Relaxed surfaces of Rb3As4OCl6F7 (P1)

Miller indices refer to the conventional cell with roughly a = 10.2 Å, b = 9.4 Å, c = 8.3 Å, alpha = 104.8°, beta = 59.4°, gamma = 121.0°. A slab's termination, or an adsorbate's site, needn't be the most stable one. Unless it was free, the lattice is the bulk crystal's, which may come from another functional.

A (111) slab (12 As, 18 Cl, 21 F, 3 O and 9 Rb atoms), relaxed in r2SCAN with the first 21 atoms held:
63
Lattice="9.0453 0 0 -0.0068 13.8815 0 0 0 28.1623" pbc="T T F"
Cl 2.498 9.696 12.288
Cl 4.846 5.044 12.876
F 4.976 2.083 12.951
Rb 8.028 4.27 13.413
As 0.834 8.549 13.386
Cl 8.369 0.982 13.542
F 7.831 12.017 13.864
Rb 1.701 12.576 14.015
As 4.213 3.069 14.177
Rb 5.086 8.092 14.183
As 6.635 13.254 14.156
O 2.07 7.672 14.329
F 0.626 9.868 14.524
Cl 4.985 11.381 14.499
F 1.507 5.108 14.65
Cl 8.12 7.119 15.049
F 5.69 3.318 15.089
Cl 3.857 1.027 15.478
As 1.73 6.535 15.649
F 3.495 6.21 15.772
F 7.01 13.32 15.874
Cl 5.296 2.206 7.95
Cl 7.774 11.809 8.402
F 8.162 8.912 8.699
As 3.639 1.106 9.06
Cl 2.259 7.357 9.145
Rb 1.622 10.527 9.204
F 1.555 4.544 9.3
As 0.41 5.832 9.606
Rb 4.589 5.115 9.745
As 7.061 9.825 9.715
O 4.828 0.239 10.054
Cl 7.779 4.048 10.084
F 4.204 11.556 10.108
Rb 7.788 0.73 10.165
F 3.387 2.441 10.161
Cl 1.803 13.536 10.598
Cl 6.621 7.757 10.917
F 8.309 10.212 10.883
F 0.749 5.917 11.315
As 4.43 12.866 11.263
F 6.178 12.505 11.377
Cl 8.72 3.269 16.729
F 2.219 9.264 17.069
Cl 2.031 12.283 17.167
F 5.263 5.374 17.682
Cl 5.774 8.344 17.651
As 6.968 2.061 17.836
Rb 5.214 11.557 17.812
Rb 2.149 1.456 18.339
As 4.134 6.5 18.419
As 1.462 10.113 18.401
Rb 7.909 6.012 18.543
O 8.22 1.069 18.643
Cl 2.612 4.687 18.832
F 6.916 3.298 19.084
Cl 5.248 0.698 19.231
F 7.641 12.432 19.247
F 2.959 10.392 19.257
Cl 1.212 8.082 19.559
F 4.951 6.379 19.953
As 7.922 0.069 20.083
F 0.607 13.651 20.215

A (111) slab (12 As, 18 Cl, 21 F, 3 O and 9 Rb atoms), relaxed in r2SCAN with the first 25 atoms held:
63
Lattice="9.0453 0 0 -0.0068 13.8815 0 0 0 28.8122" pbc="T T F"
Cl 6.64 7.575 11.892
As 4.512 13.082 12.063
F 6.277 12.757 12.186
F 0.753 5.986 12.288
Cl 2.498 9.696 13.04
Cl 4.846 5.044 13.628
F 4.976 2.083 13.703
As 0.834 8.549 14.138
Rb 8.028 4.27 14.165
Cl 8.369 0.982 14.294
F 7.831 12.017 14.616
Rb 1.701 12.576 14.767
As 4.213 3.069 14.928
Rb 5.086 8.092 14.935
As 6.635 13.254 14.907
O 2.07 7.672 15.081
F 0.626 9.868 15.276
Cl 4.985 11.381 15.251
F 1.507 5.108 15.402
F 5.69 3.318 15.841
Cl 8.12 7.119 15.801
Cl 3.857 1.027 16.23
As 1.73 6.535 16.401
F 3.495 6.21 16.524
F 7.01 13.32 16.626
Cl 5.114 1.856 8.273
F 3.308 13.303 8.67
Cl 7.939 11.505 9.211
F 8.221 8.636 9.602
Rb 2.116 10.967 9.595
As 3.517 1.032 9.682
Cl 2.327 7.405 10.189
Rb 4.758 4.904 10.318
Rb 7.737 0.689 10.437
F 1.738 4.584 10.37
As 0.563 5.861 10.541
O 4.794 0.095 10.611
As 7.209 9.674 10.568
F 3.95 2.462 10.929
Cl 7.911 3.951 10.972
F 4.301 11.484 11.328
F 8.455 10.023 11.746
Cl 1.735 13.425 11.691
Cl 8.799 3.35 17.432
F 2.312 9.531 17.695
Cl 1.753 12.366 18.12
Rb 5.085 12.047 18.318
As 7.006 2.162 18.366
Cl 5.058 8.325 18.738
Rb 2.092 1.559 18.943
Rb 7.763 6.193 18.871
As 1.445 10.197 19.035
F 6.664 3.583 19.362
O 8.179 1.404 19.493
Cl 5.164 0.999 19.941
Cl 3.981 5.377 19.882
Cl 1.401 7.841 20.001
F 2.875 10.458 20.016
F 7.529 12.744 19.998
As 4.33 7.395 20.606
As 7.79 0.363 20.875
F 0.477 0.047 21.081
F 5.987 7.027 21.142

A (010) slab (8 As, 12 Cl, 14 F, 2 O and 6 Rb atoms), relaxed in r2SCAN with the first 16 atoms held:
42
Lattice="8.3324 0 0 -3.0203 8.5261 0 0 0 30.5981" pbc="T T F"
F 5.088 6.36 12.457
Cl -0.078 5.581 13.022
As 1.951 4.534 13.303
O 2.719 6.118 13.605
Rb 4.325 0.29 13.716
Cl 4.528 3.581 13.9
F 4.143 8.134 14.001
As 4.413 6.357 14.078
F 1.577 4.181 14.981
F 0.159 1.727 15.617
Cl -1.081 7.865 15.796
Rb -1.175 4.348 16.052
As 8.07 0.309 16.544
Cl 5.91 1.376 16.922
F 2.849 6.288 17.036
F 0.456 0.961 18.013
F 2.194 5.846 7.857
Cl 3.802 3.352 8.035
Rb 3.777 0.055 8.56
As 1.711 4.422 8.751
Cl -0.346 5.677 9.292
F 0.404 0.661 9.389
F 2.483 4.947 10.233
Cl 6.069 0.662 10.776
Rb 5.565 4.028 10.756
F -0.124 2.654 10.956
As 0.161 0.926 11.093
Cl 2.538 1.479 11.251
Cl 5.36 5.948 18.51
Cl 0.531 5.317 18.59
As 2.98 5.483 18.58
Rb 3.366 0.143 18.718
F 2.774 6.948 19.519
F 2.301 2.424 20.201
Cl 5.504 1.871 20.88
As 7.516 0.673 21.023
Rb -1.25 4.852 21.221
Cl -1.398 8.096 21.441
O 0.008 2.192 21.512
As 1.741 2.357 21.866
F 1.524 4.129 21.904
F 7.131 0.121 22.624

A (1-10) slab (8 As, 12 Cl, 14 F, 2 O and 6 Rb atoms), relaxed in r2SCAN with the first 16 atoms held:
42
Lattice="8.3324 0 0 -2.7389 8.97 0 0 0 28.9503" pbc="T T F"
F 0.29 2.785 11.814
F 2.349 0.187 12.025
As -0.428 4.379 12.02
Cl 5.744 3.502 12.736
F -1.335 6.916 12.741
Rb 4.16 6.805 13.472
F -0.007 4.435 13.712
Cl 0.361 0.008 15.238
As 0.063 8.883 15.406
Rb 6.991 2.703 15.727
Cl 2.463 8.674 15.832
F 1.411 3.705 16.141
Cl 4.362 4.94 16.189
F -0.152 7.342 16.215
F 2.683 0.854 16.875
As 1.785 4.955 17.314
Cl 3.421 4.393 7.642
As 5.776 4.452 8.135
Rb 1.764 6.98 8.643
F 4.45 8.169 8.747
F 5.605 2.823 8.764
Cl -0.202 4.344 8.846
Cl 1.854 0.247 8.875
F 5.407 5.221 9.663
As 7.65 0.403 9.951
Rb 3.217 2.71 10.572
Cl 5.594 0.163 10.997
O 5.608 8.244 11.142
As -1.014 7.751 11.17
Cl 1.837 5.492 11.625
Rb 5.788 7.233 18.027
Cl -0.232 4.643 18.39
As 4.276 3.375 18.474
O 2.566 3.872 18.501
Cl 7.072 1.053 18.813
F 2.743 7.279 19.16
F 4.91 4.771 19.318
As 2.076 8.891 19.385
F 3.968 2.53 20.043
Cl -0.083 8.133 20.14
Rb 1.183 2.186 20.431
F 5.325 0.009 21.036

A (1-21) slab (12 As, 18 Cl, 21 F, 3 O and 9 Rb atoms), relaxed in r2SCAN with the first 24 atoms held:
63
Lattice="9.0453 0 0 0.6917 14.2323 0 0 0 28.6639" pbc="T T F"
Cl 7.684 2.327 12.242
F 3.422 12.862 12.181
F 7.085 8.287 12.252
F 6.331 5.084 12.709
Cl 1.379 6.69 13.029
Cl 5.294 10.887 13.244
As 5.957 3.539 13.465
Rb 4.561 7.495 13.519
F 2.223 9.412 13.711
As 3.63 12.355 13.848
Rb 7.882 13.269 13.943
Rb 1.023 3.685 14.142
As 0.746 8.679 14.308
O 4.866 13.573 14.269
Cl 1.179 0.223 14.483
F 7.153 3.773 14.715
As 3.834 1.008 14.774
F 5.599 1.252 15.021
Cl 4.307 4.612 15.039
Cl 9.436 10.696 15.648
F 1.509 7.957 15.706
F 8.993 5.247 16.412
F 3.611 0.672 16.483
Cl 4.902 8.944 16.473
Cl 2.031 10.373 7.827
F 6.14 6.289 7.939
F 9.554 12.919 8.409
Cl 4.071 0.092 8.5
Cl 8.144 4.376 8.932
F 4.799 2.858 9.14
As 9.363 11.319 9.105
Rb 7.128 1.019 9.321
As 6.44 5.781 9.573
Rb 1.586 6.673 9.836
As 3.476 1.994 9.908
O 7.64 7.05 9.97
Rb 4.371 11.39 9.983
Cl 4.61 7.881 10.246
F 1.45 11.612 10.395
As 7.275 8.687 10.56
Cl 7.559 12.32 10.676
F 9.042 8.956 10.763
F 4.484 1.331 11.169
Cl 3.125 3.976 11.294
F 3.452 11.793 16.907
F 7.717 1.977 17.211
Cl 7.648 13.279 17.187
Cl 1.84 3.313 17.556
Rb 0.997 0.019 17.798
As 3.129 10.289 17.767
As 9.204 4.888 18.117
Rb 4.448 5.867 18.068
As 6.469 1.337 18.263
Rb 7.297 10.274 18.257
O 1.453 6.08 18.434
Cl 7.541 6.911 18.572
F 4.422 10.587 18.906
As 1.136 7.705 19.093
Cl 6.216 3.401 19.327
F 2.909 7.917 19.321
Cl 1.59 11.326 19.275
F 7.631 0.844 19.474
F 0.903 7.232 20.739
